Relaxed structures: Pnma BaH2(100) on I4/m Ga2Te5(101)

4 cells of BaH2(100) on 3 of Ga2Te5(101), with [010] along [010]; the film is strained by +1.1% and −2.9% in the plane and +0.2% along its normal. The learned potential PET-MAD placed the film on the substrate, for up to three pairs of terminations. DFT then relaxed up to 6 Å on each side of the interface, with the rest of the substrate held and the rest of the film rigid, and the same atoms of each slab alone.

The interface (48 Ba, 30 Ga, 96 H and 75 Te atoms), relaxed in r2SCAN+rVV10:
249
Lattice="-4.8492 6.383 0 -10.1782 -12.766 0 0 0 60.48" pbc="T T F"
Te -13.353 -8.279 7.663
Te -6.728 -8.279 7.663
Te -4.951 -1.896 7.663
Te -10.257 -10.968 8.66
Te -8.481 -4.585 8.66
Te -6.705 1.798 8.66
Ga -12.717 -3.626 9.102
Ga -6.092 -3.626 9.102
Ga -4.316 2.756 9.102
Te -11.17 -8.199 9.462
Te -9.393 -1.816 9.462
Te -2.768 -1.816 9.462
Te -11.7 -5.432 10.691
Te -5.074 -5.432 10.691
Te -3.298 0.951 10.691
Ga -14.313 -5.763 10.919
Ga -7.688 -5.763 10.919
Ga -5.911 0.62 10.919
Te -8.493 -8.209 11.331
Te -6.717 -1.825 11.331
Te -4.94 4.558 11.331
Te -10.42 -11.085 13.161
Te -8.644 -4.702 13.161
Te -6.867 1.681 13.161
Ga -9.459 -7.186 13.578
Ga -7.682 -0.803 13.578
Ga -1.057 -0.803 13.578
Te -12.07 -7.457 13.915
Te -10.293 -1.074 13.915
Te -3.668 -1.074 13.915
Te -12.771 -4.669 14.881
Te -6.146 -4.669 14.881
Te -4.369 1.714 14.881
Te -8.624 -8.264 15.846
Te -6.847 -1.881 15.846
Te -5.071 4.502 15.846
Ga -11.235 -8.535 16.184
Ga -9.459 -2.152 16.184
Ga -2.833 -2.152 16.184
Te -10.273 -4.636 16.6
Te -8.497 1.747 16.6
Te -1.871 1.747 16.6
Te -12.196 -7.401 18.374
Te -10.42 -1.018 18.374
Te -3.795 -1.018 18.374
Ga -11.235 -3.502 18.79
Ga -4.609 -3.502 18.79
Ga -2.833 2.881 18.79
Te -8.997 -10.156 19.128
Te -7.221 -3.773 19.128
Te -5.444 2.61 19.128
Te -9.698 -7.368 20.093
Te -7.922 -0.985 20.093
Te -1.297 -0.985 20.093
Te -10.4 -4.58 21.059
Te -3.774 -4.58 21.059
Te -1.998 1.803 21.059
Ga -13.011 -4.851 21.396
Ga -6.386 -4.851 21.396
Ga -4.609 1.532 21.396
Te -13.826 -7.335 21.813
Te -7.2 -7.335 21.813
Te -5.424 -0.952 21.813
Te -9.123 -10.1 23.586
Te -7.347 -3.717 23.586
Te -5.571 2.666 23.586
Ga -14.787 -6.201 24.003
Ga -8.162 -6.201 24.003
Ga -6.386 0.182 24.003
Te -10.773 -6.472 24.34
Te -8.997 -0.089 24.34
Te -2.371 -0.089 24.34
Te -11.475 -3.684 25.306
Te -4.849 -3.684 25.306
Te -3.073 2.699 25.306
Te -13.953 -7.279 26.271
Te -7.327 -7.279 26.271
Te -5.551 -0.896 26.271
Ga -9.938 -7.55 26.609
Ga -8.162 -1.167 26.609
Ga -1.536 -1.167 26.609
Te -10.753 -10.034 27.025
Te -8.977 -3.651 27.025
Te -7.2 2.732 27.025
Te -10.953 -6.398 28.709
Te -9.122 -0.052 28.808
Te -2.484 -0.057 28.815
Ga -11.712 -8.841 29.173
Ga -9.957 -2.525 29.234
Ga -3.319 -2.509 29.228
Te -4.151 3.508 29.418
Te -5.948 -2.789 29.496
Te -7.712 -9.15 29.639
Te -4.792 6.238 30.448
Te -6.67 -0.012 30.528
Te -8.374 -6.38 30.618
Te -10.875 -10.092 31.36
Te -9.18 -3.556 31.612
Te -7.42 2.759 31.571
Ga -3.331 2.558 31.712
Ga -5.243 -3.841 31.761
Ga -11.836 -3.987 31.875
Te -12.358 -6.512 31.989
Te -5.933 -6.319 32.169
Te -4.206 0.205 32.294
H -3.656 3.618 32.854
H -5.687 -3.039 33.065
H -12.34 -3.246 33.235
H -8.665 -0.366 33.926
H -10.15 -11.513 34.084
Ba -10.482 -9.084 34.71
Ba -8.338 -5.332 34.757
H -3.938 -1.926 34.885
Ba -6.346 -1.133 34.864
Ba -1.949 -0.341 34.893
Ba -4.027 -4.414 35.019
Ba -10.472 -1.881 34.956
Ba -4.679 2.686 35.055
H -10.401 -6.591 35.208
Ba -12.831 -5.806 35.228
H -6.589 1.244 35.395
H -8.207 -2.898 35.465
H -2.22 2.175 35.493
H -4.471 5.198 35.608
H -6.061 -5.867 35.669
H -8.264 -8.031 35.954
H -10.886 -4.278 36.318
H -4.4 0.331 36.385
H -6.807 3.582 36.457
H -9.617 -10.819 36.787
H -12.078 -7.962 36.766
H -5.683 -3.138 36.829
H -8.297 -0.139 36.82
H -8.139 -5.083 37.364
H -10.53 -1.769 37.548
H -1.766 -0.141 37.477
H -4.25 2.974 37.586
Ba -8.143 -2.565 38.142
Ba -10.128 -6.494 38.155
Ba -5.747 -5.687 38.224
Ba -3.76 -1.655 38.204
Ba -6.237 1.473 38.227
Ba -1.871 2.302 38.153
Ba -4.338 5.419 38.216
Ba -7.658 -9.597 38.302
H -10.085 -8.973 38.919
H -12.509 -5.781 38.919
H -3.783 -4.186 38.919
H -6.208 -0.994 38.919
H -7.616 -7.105 39.665
H -10.041 -3.913 39.665
H -3.739 0.874 39.665
H -6.164 4.065 39.665
H -10.441 -11.78 40.105
H -12.866 -8.589 40.105
H -6.564 -3.801 40.105
H -8.989 -0.61 40.105
H -7.981 -9.909 40.855
H -10.406 -6.718 40.855
H -4.104 -1.931 40.855
H -6.529 1.261 40.855
Ba -10.373 -9.209 41.515
Ba -12.798 -6.017 41.515
Ba -4.072 -4.422 41.515
Ba -6.496 -1.23 41.515
Ba -8.436 -5.221 41.637
Ba -10.86 -2.03 41.637
Ba -2.134 -0.434 41.637
Ba -4.559 2.758 41.637
H -6.043 -5.922 42.296
H -8.467 -2.73 42.296
H -2.166 2.057 42.296
H -4.59 5.248 42.296
H -8.505 -7.79 43.045
H -10.93 -4.599 43.045
H -4.628 0.188 43.045
H -7.053 3.38 43.045
H -9.558 -11.091 43.486
H -11.983 -7.9 43.486
H -5.681 -3.113 43.486
H -8.106 0.079 43.486
H -8.145 -4.986 44.235
H -10.569 -1.794 44.235
H -1.843 -0.199 44.235
H -4.268 2.993 44.235
Ba -5.751 -5.683 44.894
Ba -8.176 -2.491 44.894
Ba -1.875 2.296 44.894
Ba -4.299 5.488 44.894
Ba -10.116 -6.482 45.017
Ba -12.541 -3.291 45.017
Ba -3.815 -1.695 45.017
Ba -6.239 1.496 45.017
H -10.085 -8.973 45.682
H -12.509 -5.781 45.682
H -3.783 -4.186 45.682
H -6.208 -0.994 45.682
H -7.616 -7.105 46.427
H -10.041 -3.913 46.427
H -3.739 0.874 46.427
H -6.164 4.065 46.427
H -10.441 -11.78 46.868
H -12.866 -8.589 46.868
H -6.564 -3.801 46.868
H -8.989 -0.61 46.868
H -7.981 -9.909 47.617
H -10.406 -6.718 47.617
H -4.104 -1.931 47.617
H -6.529 1.261 47.617
Ba -10.368 -9.201 48.315
Ba -12.793 -6.009 48.315
Ba -4.067 -4.414 48.315
Ba -6.491 -1.222 48.315
Ba -8.451 -5.227 48.393
Ba -10.876 -2.036 48.393
Ba -2.15 -0.44 48.393
Ba -4.575 2.752 48.393
H -6.043 -5.915 49.058
H -8.468 -2.723 49.058
H -2.167 2.064 49.058
H -4.591 5.255 49.058
H -8.504 -7.786 49.823
H -10.929 -4.594 49.823
H -4.628 0.193 49.823
H -7.052 3.384 49.823
H -9.564 -11.109 50.329
H -11.989 -7.918 50.329
H -5.687 -3.131 50.329
H -8.112 0.061 50.329
H -8.073 -4.943 50.95
H -10.497 -1.751 50.95
H -1.771 -0.156 50.95
H -4.196 3.036 50.95
Ba -5.759 -5.701 51.636
Ba -8.184 -2.51 51.636
Ba -1.882 2.278 51.636
Ba -4.307 5.469 51.636
Ba -10.039 -6.435 51.943
Ba -12.463 -3.243 51.943
Ba -3.737 -1.648 51.943
Ba -6.162 1.544 51.943
H -10.132 -9.023 52.59
H -12.557 -5.832 52.59
H -3.831 -4.236 52.59
H -6.255 -1.045 52.59
H -7.61 -7.107 52.884
H -10.035 -3.916 52.884
H -3.733 0.872 52.884
H -6.158 4.063 52.884

The strained slab of Pnma BaH2(100) alone (48 Ba and 96 H atoms), relaxed in r2SCAN+rVV10:
144
Lattice="-4.8492 6.383 0 -10.1782 -12.766 0 0 0 33.6" pbc="T T F"
H -10.444 -11.804 7.208
H -12.867 -8.613 7.209
H -6.566 -3.825 7.206
H -8.991 -0.634 7.207
H -7.906 -9.876 7.463
H -10.331 -6.684 7.466
H -4.03 -1.897 7.465
H -6.453 1.294 7.465
Ba -10.436 -9.282 8.14
Ba -12.861 -6.091 8.138
Ba -4.136 -4.495 8.137
Ba -6.56 -1.303 8.14
Ba -8.407 -5.224 8.451
Ba -10.832 -2.033 8.451
Ba -2.106 -0.437 8.451
Ba -4.529 2.755 8.451
H -6.097 -5.987 9.127
H -8.522 -2.795 9.128
H -2.22 1.992 9.128
H -4.645 5.184 9.127
H -8.484 -7.798 9.758
H -10.908 -4.606 9.758
H -4.608 0.18 9.758
H -7.032 3.373 9.757
H -9.545 -11.121 10.233
H -11.97 -7.93 10.233
H -5.668 -3.143 10.233
H -8.093 0.049 10.233
H -8.137 -5.02 11.014
H -10.561 -1.828 11.014
H -1.835 -0.233 11.014
H -4.26 2.958 11.015
Ba -5.725 -5.705 11.686
Ba -8.15 -2.513 11.686
Ba -1.848 2.274 11.686
Ba -4.273 5.465 11.686
Ba -10.107 -6.513 11.777
Ba -12.531 -3.321 11.778
Ba -3.806 -1.725 11.778
Ba -6.231 1.466 11.778
H -10.07 -8.996 12.463
H -12.494 -5.804 12.463
H -3.768 -4.209 12.463
H -6.193 -1.017 12.463
H -7.601 -7.128 13.208
H -10.026 -3.936 13.208
H -3.724 0.851 13.208
H -6.149 4.043 13.208
H -10.426 -11.803 13.649
H -12.851 -8.612 13.649
H -6.549 -3.824 13.649
H -8.974 -0.633 13.649
H -7.966 -9.932 14.398
H -10.391 -6.741 14.398
H -4.089 -1.954 14.398
H -6.514 1.238 14.398
Ba -10.358 -9.232 15.059
Ba -12.783 -6.04 15.059
Ba -4.057 -4.445 15.059
Ba -6.481 -1.253 15.059
Ba -8.421 -5.244 15.18
Ba -10.845 -2.053 15.18
Ba -2.119 -0.457 15.18
Ba -4.544 2.735 15.18
H -6.028 -5.945 15.839
H -8.452 -2.753 15.839
H -2.151 2.034 15.839
H -4.575 5.225 15.839
H -8.49 -7.813 16.588
H -10.915 -4.622 16.588
H -4.614 0.165 16.588
H -7.038 3.357 16.588
H -9.543 -11.114 17.029
H -11.968 -7.923 17.029
H -5.666 -3.136 17.029
H -8.091 0.056 17.029
H -8.13 -5.009 17.779
H -10.554 -1.817 17.779
H -1.828 -0.222 17.779
H -4.253 2.97 17.779
Ba -5.736 -5.705 18.437
Ba -8.161 -2.514 18.437
Ba -1.86 2.273 18.437
Ba -4.284 5.465 18.437
Ba -10.101 -6.505 18.561
Ba -12.526 -3.314 18.561
Ba -3.8 -1.718 18.561
Ba -6.224 1.473 18.561
H -10.07 -8.996 19.225
H -12.494 -5.804 19.225
H -3.768 -4.209 19.225
H -6.193 -1.017 19.225
H -7.601 -7.128 19.971
H -10.026 -3.936 19.971
H -3.724 0.851 19.971
H -6.149 4.043 19.971
H -10.426 -11.803 20.412
H -12.851 -8.612 20.412
H -6.549 -3.824 20.412
H -8.974 -0.633 20.412
H -7.966 -9.932 21.161
H -10.391 -6.741 21.161
H -4.089 -1.954 21.161
H -6.514 1.238 21.161
Ba -10.353 -9.224 21.858
Ba -12.778 -6.032 21.858
Ba -8.436 -5.25 21.937
Ba -4.052 -4.436 21.858
Ba -10.861 -2.058 21.937
Ba -6.476 -1.245 21.858
Ba -2.135 -0.463 21.937
Ba -4.56 2.729 21.937
H -6.029 -5.938 22.602
H -8.453 -2.746 22.602
H -2.152 2.041 22.602
H -4.576 5.232 22.602
H -8.489 -7.809 23.366
H -10.914 -4.617 23.366
H -4.612 0.17 23.366
H -7.037 3.361 23.366
H -9.549 -11.132 23.872
H -11.974 -7.941 23.872
H -5.672 -3.154 23.872
H -8.097 0.038 23.872
H -8.058 -4.966 24.494
H -10.482 -1.774 24.494
H -1.756 -0.179 24.494
H -4.181 3.013 24.494
Ba -5.744 -5.724 25.18
Ba -8.168 -2.533 25.18
Ba -1.867 2.255 25.18
Ba -4.292 5.446 25.18
Ba -10.024 -6.458 25.487
Ba -12.448 -3.266 25.487
Ba -3.722 -1.671 25.487
Ba -6.147 1.521 25.487
H -10.117 -9.046 26.134
H -12.542 -5.855 26.134
H -3.816 -4.259 26.134
H -6.24 -1.068 26.134
H -7.595 -7.13 26.428
H -10.02 -3.939 26.428
H -3.719 0.849 26.428
H -6.143 4.04 26.428
